Relaxed structures from a DFT study of these cases:
- atomic H on the Pt(111) surface; 2.1 H atoms/nm²
- subsurface interstitial H under the Pt(111) surface; 2.1 H atoms/nm²
- inward diffusion of H at the Pt(111) surface; 2.1 H atoms/nm²
- outward diffusion of H at the Pt(111) surface; 2.1 H atoms/nm²
- the transition state for diffusion of H into the Pt(111) surface; 2.1 H atoms/nm²

They can include metastable forms, forms that only their symmetry keeps from distorting, and reference structures, such as a clean host or a free molecule. Many lattices were held, and may come from another functional. Learned potentials proposed many of the starting structures, and made any amorphous part.

A slab (1 H and 42 Pt atoms), relaxed in rev-vdW-DF2 with the first 14 atoms held:
43
Lattice="7.3901 0 0 -3.695 6.4 0 0 0 24.9" pbc="T T F"
Pt 4.223 0.61 5.5
Pt -0.528 1.524 5.5
Pt 2.111 2.438 5.5
Pt 4.751 3.352 5.5
Pt 0 4.267 5.5
Pt 2.639 5.181 5.5
Pt -2.112 6.095 5.5
Pt 5.807 0.305 7.781
Pt 1.056 1.219 7.781
Pt 3.695 2.133 7.781
Pt -1.056 3.048 7.781
Pt 1.584 3.962 7.781
Pt 4.223 4.876 7.781
Pt -0.528 5.79 7.781
Pt 0 0.001 10.054
Pt 2.641 0.913 10.053
Pt 5.276 1.829 10.053
Pt 0.528 2.743 10.053
Pt 3.168 3.657 10.054
Pt -1.583 4.572 10.054
Pt 1.057 5.488 10.053
Pt 4.224 0.611 12.331
Pt -0.528 1.525 12.321
Pt 2.113 2.439 12.32
Pt 4.753 3.353 12.323
Pt 0.001 4.27 12.319
Pt 2.639 5.182 12.323
Pt -2.11 6.099 12.323
Pt 5.808 0.308 14.609
Pt 1.067 1.223 14.597
Pt 3.698 2.135 14.608
Pt -1.056 3.043 14.597
Pt 1.581 3.972 14.597
Pt 4.226 4.879 14.588
Pt -0.524 5.794 14.608
Pt 2.608 0.927 16.939
Pt 5.311 1.86 16.939
Pt 0.534 2.747 16.9
Pt 3.169 3.679 16.896
Pt -1.59 4.561 16.897
Pt 1.073 5.453 16.941
Pt -3.671 6.399 16.896
H 4.232 0.611 17.825

A slab (1 H and 42 Pt atoms), relaxed in rev-vdW-DF2 with the first 14 atoms held:
43
Lattice="7.3901 0 0 -3.695 6.4 0 0 0 24.9" pbc="T T F"
Pt 4.223 0.61 5.5
Pt -0.528 1.524 5.5
Pt 2.111 2.438 5.5
Pt 4.751 3.352 5.5
Pt 0 4.267 5.5
Pt 2.639 5.181 5.5
Pt -2.112 6.095 5.5
Pt 5.807 0.305 7.781
Pt 1.056 1.219 7.781
Pt 3.695 2.133 7.781
Pt -1.056 3.048 7.781
Pt 1.584 3.962 7.781
Pt 4.223 4.876 7.781
Pt -0.528 5.79 7.781
Pt 1.057 5.49 10.049
Pt 0.001 0.001 10.054
Pt 2.639 0.914 10.058
Pt 5.276 1.829 10.052
Pt 0.528 2.741 10.053
Pt 3.167 3.655 10.054
Pt -1.585 4.572 10.054
Pt 4.224 0.608 12.331
Pt -0.529 1.523 12.322
Pt 2.112 2.436 12.329
Pt 4.754 3.349 12.326
Pt 0.001 4.267 12.311
Pt 2.64 5.179 12.316
Pt -2.112 6.096 12.329
Pt 5.812 0.305 14.604
Pt 1.072 1.215 14.61
Pt 3.701 2.124 14.616
Pt -1.058 3.035 14.603
Pt 1.58 3.962 14.586
Pt 4.222 4.872 14.589
Pt -0.528 5.786 14.602
Pt 0.521 2.74 16.899
Pt 3.165 3.682 16.891
Pt -1.582 4.566 16.898
Pt 1.07 5.448 16.895
Pt -3.676 6.396 16.898
Pt 2.62 0.915 16.965
Pt 5.301 1.842 16.965
H 4.045 1.128 17.994

A slab (1 H and 42 Pt atoms), relaxed in rev-vdW-DF2 with the first 14 atoms held:
43
Lattice="7.3901 0 0 -3.695 6.4 0 0 0 24.9" pbc="T T F"
Pt 4.223 0.61 5.5
Pt -0.528 1.524 5.5
Pt 2.111 2.438 5.5
Pt 4.751 3.352 5.5
Pt 0 4.267 5.5
Pt 2.639 5.181 5.5
Pt -2.112 6.095 5.5
Pt 5.807 0.305 7.781
Pt 1.056 1.219 7.781
Pt 3.695 2.133 7.781
Pt -1.056 3.048 7.781
Pt 1.584 3.962 7.781
Pt 4.223 4.876 7.781
Pt -0.528 5.79 7.781
Pt 2.634 0.914 10.048
Pt 5.282 1.824 10.047
Pt 3.17 3.663 10.048
Pt 0 0 10.063
Pt 0.525 2.742 10.056
Pt -1.582 4.575 10.056
Pt 1.059 5.483 10.056
Pt 4.223 0.61 12.31
Pt -0.528 1.524 12.341
Pt 2.112 2.439 12.31
Pt 4.751 3.353 12.309
Pt 0 4.267 12.324
Pt 2.641 5.181 12.341
Pt -2.112 6.097 12.341
Pt 5.816 0.304 14.62
Pt 1.05 1.213 14.62
Pt 3.695 2.135 14.579
Pt -1.063 3.057 14.596
Pt 1.581 3.952 14.596
Pt 4.22 4.887 14.621
Pt -0.517 5.794 14.596
Pt 2.643 0.921 16.895
Pt 5.271 1.83 16.895
Pt 0.529 2.75 16.9
Pt 3.171 3.653 16.896
Pt -1.58 4.57 16.9
Pt 1.051 5.485 16.9
Pt 0 0.002 17.025
H -0.002 0.005 18.587

A slab (1 H and 42 Pt atoms), relaxed in rev-vdW-DF2 with the first 14 atoms held:
43
Lattice="7.3901 0 0 -3.695 6.4 0 0 0 24.9" pbc="T T F"
Pt 4.223 0.61 5.5
Pt -0.528 1.524 5.5
Pt 2.111 2.438 5.5
Pt 4.751 3.352 5.5
Pt 0 4.267 5.5
Pt 2.639 5.181 5.5
Pt -2.112 6.095 5.5
Pt 5.807 0.305 7.781
Pt 1.056 1.219 7.781
Pt 3.695 2.133 7.781
Pt -1.056 3.048 7.781
Pt 1.584 3.962 7.781
Pt 4.223 4.876 7.781
Pt -0.528 5.79 7.781
Pt 5.283 1.833 10.047
Pt 1.051 5.486 10.047
Pt -3.692 6.395 10.047
Pt 2.637 0.916 10.057
Pt 0.531 2.745 10.058
Pt 3.169 3.654 10.057
Pt -1.583 4.572 10.057
Pt 4.23 0.619 12.308
Pt -0.52 1.514 12.309
Pt 2.114 2.438 12.338
Pt 4.753 3.353 12.332
Pt 0.001 4.266 12.332
Pt 2.629 5.18 12.309
Pt -2.109 6.095 12.331
Pt 5.808 0.304 14.601
Pt 1.058 1.222 14.617
Pt 3.694 2.131 14.616
Pt -1.045 3.015 14.601
Pt 1.588 3.96 14.617
Pt 4.193 4.885 14.601
Pt -0.503 5.813 14.601
H -1.584 4.57 15.617
Pt 2.64 0.907 16.932
Pt 5.283 1.831 16.926
Pt 0.525 2.744 16.932
Pt 3.175 3.658 16.932
Pt 1.051 5.484 16.924
Pt -3.691 6.393 16.924
Pt -1.582 4.569 17.281

A slab (1 H and 42 Pt atoms), relaxed in rev-vdW-DF2 with the first 14 atoms held:
43
Lattice="7.3901 0 0 -3.695 6.4 0 0 0 24.9" pbc="T T F"
Pt 4.223 0.61 5.5
Pt -0.528 1.524 5.5
Pt 2.111 2.438 5.5
Pt 4.751 3.352 5.5
Pt 0 4.267 5.5
Pt 2.639 5.181 5.5
Pt -2.112 6.095 5.5
Pt 5.807 0.305 7.781
Pt 1.056 1.219 7.781
Pt 3.695 2.133 7.781
Pt -1.056 3.048 7.781
Pt 1.584 3.962 7.781
Pt 4.223 4.876 7.781
Pt -0.528 5.79 7.781
Pt 2.63 0.914 10.047
Pt 5.288 1.835 10.048
Pt 0.53 2.741 10.059
Pt 3.171 3.652 10.06
Pt -1.584 4.575 10.064
Pt 1.059 5.48 10.053
Pt 3.694 6.399 10.063
Pt 4.217 0.639 12.281
Pt -0.519 1.512 12.346
Pt 2.111 2.435 12.342
Pt 4.761 3.351 12.346
Pt -0.003 4.242 12.33
Pt 2.663 5.164 12.332
Pt -2.105 6.092 12.348
H 0.911 5.96 13.682
Pt 1.082 1.209 14.638
Pt 3.717 2.118 14.635
Pt -1.044 3.034 14.639
Pt 1.605 3.92 14.646
Pt 4.231 4.851 14.643
Pt 5.879 0.309 14.686
Pt -0.564 5.758 14.681
Pt 2.664 0.907 16.965
Pt 5.294 1.816 16.968
Pt 0.546 2.726 16.95
Pt 3.191 3.646 16.955
Pt -1.567 4.546 16.977
Pt 1.078 5.468 16.962
Pt -3.658 6.383 16.978

A slab (1 H and 42 Pt atoms), relaxed in rev-vdW-DF2 with the first 14 atoms held:
43
Lattice="7.3901 0 0 -3.695 6.4 0 0 0 24.9" pbc="T T F"
Pt 4.223 0.61 5.5
Pt -0.528 1.524 5.5
Pt 2.111 2.438 5.5
Pt 4.751 3.352 5.5
Pt 0 4.267 5.5
Pt 2.639 5.181 5.5
Pt -2.112 6.095 5.5
Pt 5.807 0.305 7.781
Pt 1.056 1.219 7.781
Pt 3.695 2.133 7.781
Pt -1.056 3.048 7.781
Pt 1.584 3.962 7.781
Pt 4.223 4.876 7.781
Pt -0.528 5.79 7.781
Pt 0.001 0.003 10.055
Pt 2.637 0.912 10.055
Pt 5.283 1.831 10.057
Pt 0.531 2.74 10.055
Pt 3.169 3.651 10.057
Pt -1.589 4.573 10.057
Pt 1.057 5.485 10.054
Pt 4.22 0.626 12.314
Pt -0.523 1.524 12.338
Pt 2.112 2.434 12.337
Pt 4.753 3.351 12.342
Pt -0.01 4.254 12.314
Pt 2.659 5.175 12.314
Pt -2.112 6.096 12.337
H 1.066 5.486 13.962
Pt 1.062 1.219 14.635
Pt 3.711 2.132 14.633
Pt -1.053 3.058 14.633
Pt 4.222 4.868 14.633
Pt 5.854 0.349 14.652
Pt 1.606 3.904 14.651
Pt -0.581 5.805 14.65
Pt 2.65 0.925 16.959
Pt 5.285 1.835 16.961
Pt 0.531 2.743 16.959
Pt 3.183 3.663 16.96
Pt -1.574 4.569 16.96
Pt 1.066 5.489 16.953
Pt -3.678 6.399 16.96

A slab (1 H and 42 Pt atoms), relaxed in rev-vdW-DF2 with the first 14 atoms held:
43
Lattice="7.3901 0 0 -3.695 6.4 0 0 0 24.9" pbc="T T F"
Pt 4.223 0.61 5.5
Pt -0.528 1.524 5.5
Pt 2.111 2.438 5.5
Pt 4.751 3.352 5.5
Pt 0 4.267 5.5
Pt 2.639 5.181 5.5
Pt -2.112 6.095 5.5
Pt 5.807 0.305 7.781
Pt 1.056 1.219 7.781
Pt 3.695 2.133 7.781
Pt -1.056 3.048 7.781
Pt 1.584 3.962 7.781
Pt 4.223 4.876 7.781
Pt -0.528 5.79 7.781
Pt 1.063 5.493 10.048
Pt -3.69 6.391 10.047
Pt 2.639 0.909 10.06
Pt 5.274 1.832 10.055
Pt 0.531 2.741 10.054
Pt 3.167 3.655 10.059
Pt -1.587 4.568 10.054
Pt 4.219 0.616 12.344
Pt -0.544 1.478 12.306
Pt 2.132 2.431 12.333
Pt 4.752 3.355 12.35
Pt 0.004 4.314 12.306
Pt 2.641 5.17 12.338
Pt -2.116 6.093 12.343
H 0.045 2.838 13.379
Pt 5.79 0.309 14.634
Pt 1.058 1.202 14.648
Pt 3.678 2.132 14.637
Pt 1.596 3.979 14.648
Pt 4.21 4.886 14.633
Pt -0.537 5.792 14.637
Pt -1.106 3.056 14.709
Pt 7.365 0.01 16.946
Pt 3.154 3.664 16.95
Pt 1.03 5.493 16.949
Pt 2.623 0.925 16.955
Pt 5.249 1.826 16.979
Pt 0.512 2.75 16.959
Pt -1.609 4.593 16.975

A slab (1 H and 42 Pt atoms), relaxed in rev-vdW-DF2 with the first 14 atoms held:
43
Lattice="7.3901 0 0 -3.695 6.4 0 0 0 24.9" pbc="T T F"
Pt 4.223 0.61 5.5
Pt -0.528 1.524 5.5
Pt 2.111 2.438 5.5
Pt 4.751 3.352 5.5
Pt 0 4.267 5.5
Pt 2.639 5.181 5.5
Pt -2.112 6.095 5.5
Pt 5.807 0.305 7.781
Pt 1.056 1.219 7.781
Pt 3.695 2.133 7.781
Pt -1.056 3.048 7.781
Pt 1.584 3.962 7.781
Pt 4.223 4.876 7.781
Pt -0.528 5.79 7.781
Pt 2.647 0.932 10.046
Pt 5.292 1.817 10.046
Pt 1.043 5.486 10.046
Pt 0.005 0.001 10.057
Pt 0.531 2.746 10.068
Pt 3.172 3.661 10.057
Pt -1.583 4.574 10.057
Pt 4.232 0.616 12.338
Pt -0.504 1.521 12.349
Pt 2.123 2.461 12.35
Pt 4.785 3.288 12.318
Pt -0.006 4.267 12.349
Pt 2.575 5.202 12.318
Pt -2.054 6.158 12.321
H 4.23 4.881 13.001
Pt 5.825 0.324 14.641
Pt 1.072 1.233 14.645
Pt 3.705 2.144 14.642
Pt -1.038 3.06 14.644
Pt 1.6 3.974 14.644
Pt -0.506 5.798 14.642
Pt 4.24 4.89 14.784
Pt 2.658 0.925 16.949
Pt 5.298 1.853 16.948
Pt 1.086 5.503 16.948
Pt 0.014 0.037 17.002
Pt 0.55 2.76 16.956
Pt 3.177 3.657 17.002
Pt -1.54 4.587 17.001

A slab (1 H and 42 Pt atoms), relaxed in rev-vdW-DF2 with the first 14 atoms held:
43
Lattice="7.3901 0 0 -3.695 6.4 0 0 0 24.9" pbc="T T F"
Pt 4.223 0.61 5.5
Pt -0.528 1.524 5.5
Pt 2.111 2.438 5.5
Pt 4.751 3.352 5.5
Pt 0 4.267 5.5
Pt 2.639 5.181 5.5
Pt -2.112 6.095 5.5
Pt 5.807 0.305 7.781
Pt 1.056 1.219 7.781
Pt 3.695 2.133 7.781
Pt -1.056 3.048 7.781
Pt 1.584 3.962 7.781
Pt 4.223 4.876 7.781
Pt -0.528 5.79 7.781
Pt 0.535 2.727 10.036
Pt -1.6 4.574 10.036
Pt 1.067 5.499 10.036
Pt 0.001 0 10.062
Pt 2.645 0.911 10.066
Pt 5.279 1.834 10.066
Pt 3.163 3.654 10.067
Pt 0.002 4.266 12.222
Pt 4.227 0.611 12.346
Pt -0.53 1.522 12.341
Pt 2.112 2.434 12.346
Pt 4.749 3.355 12.346
Pt 2.644 5.18 12.341
Pt -2.111 6.099 12.341
H 0.002 4.266 14.028
Pt 5.804 0.287 14.633
Pt 1.044 1.231 14.633
Pt 3.696 2.133 14.645
Pt 4.241 4.882 14.633
Pt -1.106 2.985 14.671
Pt 1.665 3.948 14.671
Pt -0.555 5.866 14.671
Pt 0.002 0 16.933
Pt 2.631 0.932 16.979
Pt 5.269 1.811 16.979
Pt 0.527 2.746 16.962
Pt 3.189 3.656 16.979
Pt -1.579 4.572 16.962
Pt 1.056 5.482 16.962
